Relaxed structures from a DFT study of the asymmetric 45.0° tilt grain boundary about [110], (-2 2 7)/(-5 5 3) in CsCl-type RuAl

They can include metastable forms and reference structures, such as a clean host or a free molecule. Learned potentials proposed many of the starting structures, and made any amorphous part.

A form of the boundary (246 Al and 246 Ru atoms), relaxed in r2SCAN:
492
Lattice="8.4373 0 -0.0036 2.1093 16.0635 0.0021 3.9116 -5.7346 48.8015" pbc="T T T"
Ru 1.055 8.032 0
Ru 5.273 8.032 0
Al 3.159 3.514 0.21
Al 7.377 3.514 0.21
Ru 3.167 15.08 0.391
Ru 7.385 15.08 0.391
Al 5.275 10.571 0.583
Al 9.494 10.571 0.583
Ru 3.162 6.051 0.794
Ru 7.38 6.051 0.794
Al 1.053 1.546 0.994
Al 5.272 1.546 0.994
Ru 5.28 13.11 1.172
Ru 9.498 13.11 1.172
Al 3.162 8.596 1.37
Al 7.381 8.596 1.37
Ru 1.05 4.081 1.584
Ru 5.269 4.081 1.584
Al 5.278 15.64 1.777
Al 9.497 15.64 1.777
Ru 3.165 11.137 1.953
Ru 7.384 11.137 1.953
Al 5.269 6.616 2.166
Al 9.487 6.616 2.166
Ru 3.163 2.107 2.377
Ru 7.382 2.107 2.377
Al 3.174 13.673 2.556
Al 7.393 13.673 2.556
Ru 5.269 9.155 2.744
Ru 9.487 9.155 2.744
Al 3.158 4.64 2.967
Al 7.377 4.64 2.967
Ru 1.061 0.139 3.161
Ru 5.28 0.139 3.161
Al 5.275 11.709 3.325
Al 9.493 11.709 3.325
Ru 3.157 7.181 3.537
Ru 7.375 7.181 3.537
Al 1.053 2.677 3.755
Al 5.272 2.677 3.755
Ru 5.289 14.238 3.946
Ru 9.507 14.238 3.946
Al 3.156 9.727 4.112
Al 7.375 9.727 4.112
Ru 5.265 5.208 4.343
Ru 9.484 5.208 4.343
Al 3.171 0.701 4.552
Al 7.39 0.701 4.552
Ru 3.165 12.265 4.719
Ru 7.384 12.265 4.719
Al 5.261 7.74 4.914
Al 9.48 7.74 4.914
Ru 3.161 3.242 5.147
Ru 7.38 3.242 5.147
Al 3.195 14.791 5.336
Al 7.414 14.791 5.336
Ru 5.262 10.31 5.469
Ru 9.481 10.31 5.469
Al 3.152 5.766 5.715
Al 7.37 5.766 5.715
Ru 1.063 1.276 5.914
Ru 5.281 1.276 5.914
Al 5.279 12.823 6.106
Al 9.497 12.823 6.106
Ru 3.148 8.311 6.259
Ru 7.366 8.311 6.259
Al 5.262 3.791 6.537
Al 9.481 3.791 6.537
Ru 3.214 -0.718 6.719
Ru 7.433 -0.718 6.719
Al 3.146 10.847 6.88
Al 7.365 10.847 6.88
Ru 5.256 6.306 7.1
Ru 9.475 6.306 7.1
Al 3.158 1.827 7.308
Al 7.376 1.826 7.308
Al 5.251 8.928 7.541
Al 9.47 8.928 7.541
Ru 3.172 13.358 7.507
Ru 7.391 13.358 7.507
Ru 3.143 4.372 7.935
Ru 7.362 4.372 7.935
Al 1.163 -0.133 8.023
Al 5.382 -0.133 8.023
Ru 5.249 11.402 8.285
Ru 9.468 11.402 8.285
Al 3.143 6.853 8.425
Al 7.361 6.853 8.425
Ru 5.253 2.368 8.705
Ru 9.472 2.368 8.705
Al 5.269 13.874 8.896
Al 9.488 13.874 8.896
Ru 3.133 9.354 9.017
Ru 7.351 9.354 9.017
Al 5.221 4.915 9.427
Al 9.44 4.914 9.427
Ru 3.365 0.342 9.505
Ru 7.584 0.342 9.505
Ru 5.252 7.554 9.614
Ru 9.47 7.554 9.614
Al 3.117 11.884 9.724
Al 7.336 11.884 9.724
Al 3.08 2.969 10.006
Al 7.299 2.969 10.006
Ru 3.168 14.517 10.126
Ru 7.386 14.516 10.126
Al 5.24 9.95 10.293
Al 9.458 9.95 10.293
Al 1.393 0.818 10.759
Al 5.612 0.818 10.755
Ru 3.091 5.695 10.807
Ru 7.31 5.695 10.807
Ru 5.193 12.403 11.158
Ru 9.411 12.403 11.158
Ru 5.079 3.059 11.537
Ru 9.298 3.059 11.537
Ru 3.038 8.677 11.74
Ru 7.257 8.677 11.74
Al 5.144 7.196 11.862
Al 9.362 7.196 11.862
Ru 2.997 -1.011 12.169
Ru 7.215 -1.011 12.17
Al 3.042 13.485 12.183
Al 7.261 13.485 12.183
Al 2.986 3.916 12.563
Al 7.205 3.916 12.563
Al 5.137 10.077 12.837
Al 9.356 10.077 12.837
Ru 5.114 5.162 13.058
Ru 9.333 5.162 13.058
Al 5.058 0.232 13.189
Al 9.276 0.232 13.189
Ru 3.03 11.344 13.216
Ru 7.249 11.344 13.216
Ru 2.953 1.629 13.484
Ru 7.171 1.629 13.484
Al 3.017 6.576 13.509
Al 7.235 6.576 13.509
Al 5.129 12.785 13.842
Al 9.348 12.785 13.842
Ru 5.125 7.932 14.142
Ru 9.343 7.932 14.142
Al 5.09 2.958 14.296
Al 9.309 2.958 14.296
Ru 7.222 14.159 14.478
Ru 11.441 14.159 14.478
Al 3.019 9.265 14.652
Al 7.237 9.265 14.652
Al 2.991 -0.528 14.951
Al 7.209 -0.528 14.951
Ru 3.002 4.39 14.958
Ru 7.221 4.39 14.958
Ru 5.129 10.632 15.271
Ru 9.348 10.632 15.271
Al 5.117 5.748 15.521
Al 9.336 5.748 15.521
Ru 5.096 0.815 15.602
Ru 9.315 0.815 15.602
Al 7.235 11.973 15.785
Al 11.454 11.973 15.785
Ru 3.01 7.11 16.046
Ru 7.229 7.11 16.046
Al 2.99 2.156 16.136
Al 7.208 2.156 16.136
Ru 5.12 13.361 16.376
Ru 9.339 13.361 16.376
Al 5.12 8.457 16.66
Al 9.339 8.457 16.66
Ru 5.107 3.531 16.822
Ru 9.325 3.531 16.822
Al 5.114 -1.355 16.999
Al 9.333 -1.355 16.999
Ru 3.012 9.825 17.207
Ru 7.23 9.825 17.207
Al 3.001 4.927 17.439
Al 7.219 4.927 17.439
Ru 3 0.01 17.541
Ru 7.219 0.009 17.541
Al 5.119 11.188 17.783
Al 9.337 11.188 17.783
Ru 5.113 6.275 18.022
Ru 9.332 6.275 18.022
Al 5.109 1.347 18.151
Al 9.328 1.347 18.151
Ru 7.226 12.53 18.353
Ru 11.445 12.53 18.353
Al 3.005 7.64 18.572
Al 7.224 7.64 18.572
Ru 3.001 2.717 18.732
Ru 7.219 2.717 18.732
Al 3.005 -2.169 18.922
Al 7.224 -2.169 18.922
Ru 5.115 9 19.166
Ru 9.333 9 19.166
Al 5.111 4.082 19.351
Al 9.329 4.082 19.351
Ru 5.112 -0.818 19.525
Ru 9.331 -0.818 19.525
Al 7.223 10.358 19.734
Al 11.442 10.358 19.734
Ru 3.002 5.451 19.945
Ru 7.22 5.451 19.945
Al 3.002 0.539 20.092
Al 7.22 0.539 20.092
Ru 5.113 11.716 20.312
Ru 9.331 11.716 20.312
Al 5.112 6.816 20.532
Al 9.33 6.816 20.532
Ru 5.11 1.899 20.686
Ru 9.329 1.899 20.686
Al 7.221 13.071 20.888
Al 11.44 13.071 20.888
Ru 7.221 8.175 21.103
Ru 11.44 8.175 21.103
Al 3.001 3.26 21.272
Al 7.22 3.26 21.272
Ru 3.001 -1.635 21.468
Ru 7.22 -1.635 21.468
Al 5.112 9.536 21.689
Al 9.33 9.536 21.689
Ru 5.111 4.625 21.875
Ru 9.329 4.625 21.875
Al 5.11 -0.278 22.058
Al 9.329 -0.278 22.058
Ru 7.22 10.896 22.263
Ru 11.439 10.896 22.263
Al 3.001 5.993 22.469
Al 7.22 5.993 22.469
Ru 3.001 1.085 22.632
Ru 7.219 1.085 22.632
Al 5.111 12.253 22.846
Al 9.329 12.253 22.846
Ru 5.111 7.354 23.052
Ru 9.329 7.354 23.052
Al 5.11 2.44 23.222
Al 9.329 2.44 23.222
Ru 5.11 -2.455 23.425
Ru 9.329 -2.455 23.425
Al 7.22 8.716 23.635
Al 11.438 8.716 23.635
Ru 3.001 3.804 23.808
Ru 7.219 3.804 23.808
Al 3 -1.093 24.004
Al 7.219 -1.093 24.004
Ru 5.11 10.075 24.216
Ru 9.329 10.075 24.216
Al 5.109 5.169 24.402
Al 9.349 5.16 24.398
Ru 5.13 0.254 24.584
Ru 9.348 0.254 24.584
Al 7.239 11.422 24.796
Al 11.458 11.422 24.796
Ru 7.239 6.525 24.992
Ru 11.458 6.525 24.992
Al 3.02 1.613 25.165
Al 7.238 1.613 25.165
Ru 5.13 12.784 25.375
Ru 9.348 12.784 25.375
Al 5.129 7.889 25.578
Al 9.348 7.889 25.578
Ru 5.129 2.975 25.748
Ru 9.348 2.975 25.748
Al 5.129 -1.924 25.954
Al 9.348 -1.924 25.954
Ru 7.239 9.244 26.168
Ru 11.457 9.244 26.168
Al 7.238 4.336 26.331
Al 11.457 4.336 26.331
Ru 3.019 -0.567 26.537
Ru 7.238 -0.567 26.537
Al 5.129 10.607 26.742
Al 9.348 10.607 26.742
Ru 5.129 5.704 26.925
Ru 9.348 5.704 26.925
Al 5.128 0.793 27.111
Al 9.347 0.793 27.111
Ru 7.238 11.964 27.333
Ru 11.457 11.964 27.333
Al 7.238 7.069 27.528
Al 11.457 7.069 27.528
Ru 3.018 2.154 27.697
Ru 7.237 2.154 27.697
Al 3.018 -2.742 27.912
Al 7.237 -2.742 27.912
Ru 5.129 8.43 28.114
Ru 9.348 8.43 28.114
Al 5.128 3.513 28.268
Al 9.347 3.513 28.268
Ru 5.127 -1.387 28.488
Ru 9.346 -1.387 28.488
Al 7.238 9.79 28.709
Al 11.457 9.79 28.709
Ru 7.238 4.878 28.855
Ru 11.456 4.878 28.855
Al 3.016 -0.029 29.066
Al 7.235 -0.029 29.066
Ru 5.128 11.147 29.275
Ru 9.346 11.147 29.275
Al 5.129 6.247 29.449
Al 9.347 6.247 29.449
Ru 5.125 1.329 29.634
Ru 9.343 1.329 29.634
Al 7.235 12.498 29.879
Al 11.453 12.498 29.879
Ru 7.239 7.612 30.069
Ru 11.458 7.612 30.068
Al 7.235 2.689 30.228
Al 11.453 2.689 30.228
Ru 3.013 -2.202 30.447
Ru 7.232 -2.202 30.447
Al 5.13 8.981 30.649
Al 9.349 8.981 30.649
Ru 5.127 4.054 30.778
Ru 9.345 4.054 30.778
Al 5.121 -0.859 31.017
Al 9.339 -0.859 31.017
Ru 7.239 10.319 31.259
Ru 11.458 10.319 31.259
Al 7.239 5.401 31.361
Al 11.458 5.401 31.361
Ru 7.228 0.504 31.593
Ru 11.447 0.504 31.593
Al 5.125 11.684 31.801
Al 9.344 11.684 31.801
Ru 5.133 6.798 31.978
Ru 9.352 6.798 31.978
Al 5.119 1.871 32.14
Al 9.338 1.871 32.14
Ru 5.119 -3.033 32.424
Ru 9.338 -3.033 32.424
Al 7.25 8.173 32.664
Al 11.469 8.173 32.664
Ru 7.23 3.219 32.754
Ru 11.448 3.219 32.754
Al 3.005 -1.644 33.015
Al 7.223 -1.644 33.015
Ru 5.143 9.514 33.199
Ru 9.362 9.514 33.199
Al 5.122 4.581 33.28
Al 9.341 4.581 33.28
Ru 5.11 -0.303 33.529
Ru 9.329 -0.303 33.529
Ru 7.238 5.938 33.842
Ru 11.456 5.938 33.842
Al 7.249 10.857 33.85
Al 11.468 10.857 33.85
Al 7.221 1.064 34.148
Al 11.44 1.064 34.148
Ru 3.017 -3.83 34.322
Ru 7.236 -3.83 34.322
Al 5.15 7.371 34.504
Al 9.368 7.371 34.504
Ru 5.115 2.397 34.658
Ru 9.334 2.397 34.658
Al 5.111 -2.456 34.958
Al 9.329 -2.456 34.958
Al 7.223 3.753 35.291
Al 11.441 3.753 35.291
Ru 7.287 8.699 35.316
Ru 11.506 8.699 35.317
Ru 7.21 -1.015 35.584
Ru 11.428 -1.015 35.584
Al 5.182 10.097 35.611
Al 9.4 10.097 35.611
Ru 5.125 5.167 35.742
Ru 9.344 5.167 35.742
Al 5.102 0.252 35.963
Al 9.321 0.252 35.963
Al 7.253 6.413 36.237
Al 11.472 6.413 36.237
Al 7.197 -3.156 36.617
Al 11.416 -3.156 36.617
Ru 7.243 11.34 36.63
Ru 11.461 11.34 36.631
Al 5.096 3.132 36.938
Al 9.315 3.132 36.938
Ru 7.202 1.652 37.06
Ru 11.42 1.652 37.06
Ru 5.161 7.27 37.264
Ru 9.379 7.27 37.264
Ru 5.047 -2.074 37.642
Ru 9.265 -2.074 37.642
Ru 7.148 4.634 37.993
Ru 11.367 4.634 37.993
Al 8.847 9.511 38.045
Al 13.065 9.511 38.041
Al 5 0.379 38.507
Al 9.218 0.379 38.507
Ru 7.072 -4.188 38.674
Ru 11.291 -4.188 38.674
Al 7.159 7.36 38.794
Al 11.378 7.36 38.794
Al 7.122 -1.555 39.077
Al 11.341 -1.555 39.077
Ru 4.988 2.774 39.186
Ru 9.207 2.774 39.186
Ru 6.874 9.987 39.295
Ru 11.093 9.987 39.295
Al 5.018 5.414 39.373
Al 9.237 5.414 39.373
Ru 7.107 0.974 39.783
Ru 11.326 0.974 39.783
Al 4.97 -3.545 39.904
Al 9.189 -3.545 39.904
Ru 4.986 7.961 40.095
Ru 9.205 7.961 40.095
Al 7.097 3.476 40.375
Al 11.316 3.476 40.375
Ru 4.99 -1.073 40.515
Ru 9.209 -1.073 40.515
Al 9.076 10.462 40.777
Al 13.295 10.462 40.777
Ru 7.097 5.957 40.865
Ru 11.315 5.957 40.865
Ru 7.068 -3.029 41.293
Ru 11.286 -3.029 41.293
Al 4.988 1.401 41.259
Al 9.207 1.401 41.259
Al 7.082 8.502 41.492
Al 11.301 8.502 41.492
Ru 4.984 4.023 41.7
Ru 9.202 4.023 41.7
Al 7.094 -0.519 41.92
Al 11.312 -0.519 41.92
Ru 7.026 11.047 42.081
Ru 11.244 11.047 42.081
Al 4.977 6.537 42.263
Al 9.196 6.537 42.263
Ru 7.092 2.018 42.541
Ru 11.31 2.018 42.541
Al 4.961 -2.494 42.694
Al 9.18 -2.494 42.694
Ru 9.177 9.053 42.886
Ru 13.395 9.053 42.886
Al 7.088 4.563 43.085
Al 11.307 4.563 43.085
Ru 4.977 0.019 43.331
Ru 9.196 0.019 43.331
Al 7.044 -4.462 43.465
Al 11.263 -4.462 43.465
Ru 7.078 7.087 43.653
Ru 11.297 7.087 43.653
Al 4.978 2.589 43.886
Al 9.197 2.589 43.886
Ru 7.074 -1.936 44.081
Ru 11.293 -1.936 44.081
Al 7.068 9.628 44.248
Al 11.287 9.628 44.248
Ru 4.974 5.121 44.457
Ru 9.193 5.121 44.457
Al 7.083 0.602 44.688
Al 11.302 0.602 44.688
Ru 4.951 -3.91 44.854
Ru 9.169 -3.91 44.854
Al 9.186 7.652 45.045
Al 13.405 7.652 45.045
Ru 7.083 3.148 45.263
Ru 11.302 3.148 45.263
Al 4.965 -1.38 45.475
Al 9.184 -1.38 45.475
Ru 9.179 10.19 45.639
Ru 13.397 10.19 45.639
Al 7.082 5.689 45.833
Al 11.3 5.689 45.833
Ru 4.971 1.174 46.056
Ru 9.189 1.174 46.056
Al 7.065 -3.344 46.244
Al 11.284 -3.344 46.244
Ru 7.076 8.222 46.423
Ru 11.295 8.222 46.423
Al 4.971 3.713 46.634
Al 9.189 3.713 46.634
Ru 7.075 -0.808 46.847
Ru 11.293 -0.808 46.847
Al 4.962 -5.311 47.023
Al 9.18 -5.311 47.023
Ru 9.189 6.248 47.216
Ru 13.408 6.248 47.216
Al 7.078 1.733 47.43
Al 11.296 1.733 47.43
Ru 4.96 -2.782 47.628
Ru 9.178 -2.782 47.628
Al 9.186 8.783 47.806
Al 13.405 8.783 47.806
Ru 7.078 4.278 48.006
Ru 11.297 4.278 48.006
Al 4.965 -0.242 48.217
Al 9.183 -0.242 48.217
Ru 7.073 -4.751 48.409
Ru 11.292 -4.751 48.409
Al 7.081 6.815 48.59
Al 11.3 6.815 48.59
